Relaxed structures: Cmcm Al2TiO5(010) on P-6m2 InSe(0001)

2 cells of Al2TiO5(010) on 5 of InSe(0001), with [100] along [1-100]; the film is strained by +4.4% and −2.9% in the plane and +0.3% along its normal. The learned potential PET-MAD placed the film on the substrate, for up to three pairs of terminations. DFT then relaxed up to 6 Å on each side of the interface, with the rest of the substrate held and the rest of the film rigid, and the same atoms of each slab alone.

The interface (32 Al, 40 In, 80 O, 40 Se and 16 Ti atoms), relaxed in r2SCAN+rVV10:
208
Lattice="0 6.9732 0 -10.0649 -3.4866 0 0 0 64.8" pbc="T T F"
Se -10.06 -3.48 6.888
Se -8.047 0.007 6.888
Se -4.021 0.007 6.888
Se -6.034 3.493 6.888
Se -2.008 3.493 6.888
In -10.06 -1.156 8.16
In -6.034 -1.156 8.16
In -8.047 2.331 8.16
In -4.021 2.331 8.16
In -2.008 5.817 8.16
In -6.039 -1.162 10.949
In -8.052 2.324 10.949
In -4.026 2.324 10.949
In 0 2.324 10.949
In -2.013 5.811 10.949
Se -8.052 0 12.217
Se -4.026 0 12.217
Se 0 0 12.217
Se -6.039 3.487 12.217
Se -2.013 3.487 12.217
Se -8.052 -2.324 15.339
Se -6.039 1.162 15.339
Se -2.013 1.162 15.339
Se -4.026 4.649 15.339
Se 0 4.649 15.339
In -8.052 0 16.607
In -4.026 0 16.607
In 0 0 16.607
In -6.039 3.487 16.607
In -2.013 3.487 16.607
In -8.052 0 19.395
In -4.026 0 19.395
In 0 0 19.395
In -6.039 3.487 19.395
In -2.013 3.487 19.395
Se -8.052 -2.324 20.663
Se -6.039 1.162 20.663
Se -2.013 1.162 20.663
Se -4.026 4.649 20.663
Se 0 4.649 20.663
Se -8.052 0 23.784
Se -4.026 0 23.784
Se 0 0 23.784
Se -6.039 3.487 23.784
Se -2.013 3.487 23.784
In -6.039 -1.162 25.052
In -8.052 2.324 25.052
In -4.026 2.324 25.052
In 0 2.324 25.052
In -2.013 5.811 25.052
In -6.039 -1.162 27.84
In -8.052 2.324 27.84
In -4.026 2.324 27.84
In 0 2.324 27.84
In -2.013 5.811 27.84
Se -8.052 0 29.108
Se -4.026 0 29.108
Se 0 0 29.108
Se -6.039 3.487 29.108
Se -2.013 3.487 29.108
Se -8.052 -2.324 32.229
Se -6.039 1.162 32.229
Se -2.013 1.162 32.229
Se -4.026 4.649 32.229
Se 0 4.649 32.229
In -8.054 0.004 33.499
In -4.023 0.005 33.498
In -6.04 3.486 33.502
In -2.007 3.483 33.483
In -0.005 6.969 33.481
In -8.039 0.017 36.287
In -4.028 0.016 36.281
In -0.005 0.006 36.264
In -6.037 3.471 36.288
In -2.003 3.491 36.267
Se -8.073 -2.316 37.505
Se -6.03 1.161 37.533
Se -4.006 4.661 37.492
Se -2.001 1.17 37.575
Se -0.002 4.659 37.582
O -7.221 2.913 39.978
O -4.487 2.878 39.971
O -7.338 -0.545 40.07
O -4.378 -0.519 40.059
Ti -5.852 -0.548 41.049
Al -8.649 2.93 40.971
Al -3.053 2.927 40.959
Al -8.838 -0.556 41.075
Al -2.875 -0.555 41.063
Ti -5.849 2.923 41.099
O -9.139 -2.364 41.234
O -2.562 1.25 41.238
O -2.568 4.611 41.19
O -9.113 1.25 41.268
O -0.621 2.932 41.87
O -1.032 6.413 41.874
O -5.854 1.162 42.037
O -5.818 4.7 42.01
O -7.689 2.94 42.55
O -4.014 2.93 42.537
O -7.808 -0.564 42.595
O -3.905 -0.556 42.582
Ti -0.85 1.188 42.614
Ti -0.845 4.672 42.623
Al -7.8 -2.302 43.02
Al -7.782 1.19 43.003
Al -3.98 1.188 43.008
Al -4.006 4.674 43.002
O -2.224 4.622 43.844
O -9.535 -2.351 43.855
O -9.533 1.238 43.858
O -2.216 1.238 43.854
O -7.213 -2.297 44.711
O -7.212 1.188 44.707
O -4.539 1.186 44.709
O -4.542 4.676 44.709
Al -8.907 -2.298 45.59
Al -8.907 1.188 45.59
Al -2.847 1.186 45.591
Al -2.847 4.673 45.591
Ti -5.878 1.189 45.962
Ti -5.878 4.675 45.962
O -9.077 -0.555 46.066
O -2.678 -0.557 46.067
O -9.077 2.931 46.066
O -2.678 2.93 46.067
O -0.847 1.187 46.526
O -0.847 4.673 46.526
O -5.882 -0.555 46.73
O -5.882 2.931 46.73
O -7.71 -2.3 47.192
O -7.71 1.187 47.192
O -4.047 1.188 47.193
O -4.047 4.675 47.193
Ti -0.845 2.928 47.295
Ti -0.845 6.415 47.295
Al -7.88 -0.556 47.666
Al -3.875 -0.555 47.668
Al -7.88 2.931 47.666
Al -3.875 2.932 47.668
O -2.19 -0.586 48.568
O -9.566 -0.521 48.569
O -2.19 2.9 48.568
O -9.566 2.966 48.569
O -7.223 -0.587 49.369
O -4.532 -0.524 49.37
O -7.223 2.899 49.369
O -4.532 2.963 49.37
Al -8.907 -0.555 50.269
Al -2.847 -0.557 50.27
Al -8.907 2.932 50.269
Al -2.847 2.93 50.27
Ti -5.878 -0.555 50.642
Ti -5.878 2.932 50.642
O -9.077 -2.299 50.746
O -9.077 1.188 50.746
O -2.678 1.187 50.747
O -2.678 4.673 50.747
O -0.847 2.93 51.206
O -0.847 6.416 51.206
O -5.882 1.188 51.41
O -5.882 4.674 51.41
O -7.71 -0.557 51.872
O -4.047 -0.555 51.872
O -7.71 2.93 51.872
O -4.047 2.931 51.872
Ti -0.845 1.185 51.975
Ti -0.845 4.672 51.975
Al -7.88 -2.299 52.345
Al -7.88 1.188 52.345
Al -3.875 1.189 52.348
Al -3.875 4.675 52.348
O -9.578 -2.3 53.217
O -9.578 1.186 53.217
O -2.178 1.188 53.218
O -2.178 4.674 53.218
O -7.266 -2.298 54.087
O -7.266 1.188 54.087
O -4.489 1.188 54.089
O -4.489 4.675 54.089
Al -9.036 -2.3 54.923
Al -9.036 1.187 54.923
Al -2.713 1.188 54.926
Al -2.713 4.675 54.926
Ti -5.878 1.187 55.304
Ti -5.878 4.674 55.304
O -9.013 -0.556 55.359
O -2.748 -0.555 55.365
O -9.013 2.93 55.359
O -2.748 2.932 55.365
O -0.852 1.19 55.917
O -0.852 4.676 55.917
O -5.881 -0.556 56.062
O -5.881 2.93 56.062
O -7.624 -2.3 56.728
O -7.624 1.187 56.728
O -4.146 1.188 56.737
O -4.146 4.675 56.737
Al -8.021 -0.557 56.903
Al -3.745 -0.555 56.906
Al -8.021 2.93 56.903
Al -3.745 2.932 56.906
Ti -0.851 2.933 56.894
Ti -0.851 6.419 56.894
O -9.475 -0.554 57.917
O -2.29 -0.552 57.918
O -9.475 2.933 57.917
O -2.29 2.935 57.918

The strained slab of Cmcm Al2TiO5(010) alone (32 Al, 80 O and 16 Ti atoms), relaxed in r2SCAN+rVV10:
128
Lattice="0 6.9732 0 -10.0649 -3.4866 0 0 0 32" pbc="T T F"
O -7.185 -0.57 7.03
O -4.423 -0.507 7.005
O -4.314 2.892 7.102
O -7.308 2.951 7.142
Al -3.008 -0.537 8.019
Al -8.577 -0.556 8.06
Ti -5.788 -0.555 8.114
Ti -5.793 2.941 8.075
Al -2.833 2.923 8.13
O -2.425 1.124 8.197
Al -8.783 2.937 8.17
O -9.05 1.123 8.344
O -2.544 4.744 8.277
O -9.096 -2.224 8.352
O -1.009 2.948 8.964
O -5.688 4.657 9.014
O -0.569 6.408 8.952
O -5.82 1.222 9.098
O -7.631 -0.572 9.636
O -3.966 -0.518 9.589
O -3.863 2.914 9.642
Ti -0.865 1.187 9.674
O -7.767 2.955 9.69
Ti -0.826 4.681 9.712
Al -3.984 4.684 10.04
Al -7.873 -2.285 10.116
Al -7.742 1.189 10.066
Al -4.048 1.198 10.096
O -9.553 -2.239 10.946
O -9.507 1.136 10.93
O -2.225 1.138 10.908
O -2.211 4.735 10.923
O -7.215 -2.292 11.785
O -7.198 1.194 11.78
O -4.535 1.197 11.794
O -4.54 4.68 11.765
Al -8.904 -2.293 12.662
Al -8.904 1.194 12.662
Al -2.845 1.192 12.663
Al -2.845 4.679 12.663
Ti -5.876 1.194 13.034
Ti -5.876 4.681 13.034
O -2.675 -0.551 13.139
O -9.075 -0.55 13.139
O -9.075 2.937 13.139
O -2.675 2.935 13.139
O -0.845 1.192 13.598
O -0.845 4.679 13.598
O -5.879 -0.55 13.803
O -5.879 2.937 13.803
O -7.708 -2.294 14.264
O -7.708 1.192 14.264
O -4.045 1.193 14.264
O -4.045 4.68 14.264
Ti -0.842 2.934 14.367
Ti -0.842 6.421 14.367
Al -7.877 -0.55 14.738
Al -3.873 -0.549 14.74
Al -7.877 2.937 14.738
Al -3.873 2.938 14.74
O -2.188 -0.581 15.64
O -9.564 -0.515 15.641
O -2.188 2.906 15.64
O -9.564 2.971 15.641
O -7.221 -0.582 16.441
O -4.529 -0.518 16.442
O -7.221 2.905 16.441
O -4.529 2.968 16.442
Al -2.845 -0.551 17.343
Al -8.904 -0.549 17.341
Al -8.904 2.937 17.341
Al -2.845 2.935 17.343
Ti -5.876 -0.549 17.714
Ti -5.876 2.938 17.714
O -9.075 -2.293 17.818
O -9.075 1.194 17.818
O -2.675 1.192 17.819
O -2.675 4.679 17.819
O -0.845 2.935 18.278
O -0.845 6.422 18.278
O -5.879 1.193 18.482
O -5.879 4.68 18.482
O -7.708 -0.551 18.944
O -4.045 -0.55 18.944
O -7.708 2.936 18.944
O -4.045 2.937 18.944
Ti -0.842 1.191 19.047
Ti -0.842 4.677 19.047
Al -7.877 -2.293 19.417
Al -7.877 1.193 19.417
Al -3.873 1.194 19.42
Al -3.873 4.681 19.42
O -9.576 -2.295 20.289
O -9.576 1.192 20.289
O -2.176 1.194 20.29
O -2.176 4.68 20.29
O -7.263 -2.293 21.159
O -7.263 1.194 21.159
O -4.487 1.194 21.161
O -4.487 4.681 21.161
Al -9.034 -2.294 21.995
Al -9.034 1.192 21.995
Al -2.711 1.194 21.998
Al -2.711 4.681 21.998
O -9.011 -0.551 22.431
O -2.746 -0.549 22.437
Ti -5.875 1.193 22.376
O -9.011 2.936 22.431
O -2.746 2.938 22.437
Ti -5.875 4.68 22.376
O -0.849 1.195 22.989
O -0.849 4.682 22.989
O -5.878 -0.551 23.134
O -5.878 2.936 23.134
O -7.622 -2.294 23.8
O -7.622 1.192 23.8
O -4.144 1.194 23.809
O -4.144 4.68 23.809
Al -8.019 -0.551 23.975
Al -3.743 -0.55 23.978
Al -8.019 2.935 23.975
Al -3.743 2.937 23.978
Ti -0.848 2.938 23.966
Ti -0.848 6.425 23.966
O -9.473 -0.548 24.988
O -2.288 -0.546 24.99
O -9.473 2.939 24.988
O -2.288 2.941 24.99
